Relaxed structures: bilayer TaPd2Te3

The layers stand free in vacuum.

One layer alone (4 Pd, 2 Ta and 6 Te atoms), relaxed in r2SCAN+rVV10:
12
Lattice="3.7279 0 0 0 11.3562 0 0 0 25.92" pbc="T T F"
Te 2.796 5.139 14.442
Te 0.932 1.147 14.474
Te 0.932 8.46 14.664
Pd 0.932 3.556 15.57
Ta 0.932 6.263 16.329
Pd 0.932 10.695 16.4
Pd 2.796 8.531 16.513
Ta 2.796 1.608 16.584
Pd 2.796 4.316 17.343
Te 2.796 10.767 18.249
Te 2.796 6.724 18.439
Te 0.932 2.732 18.47
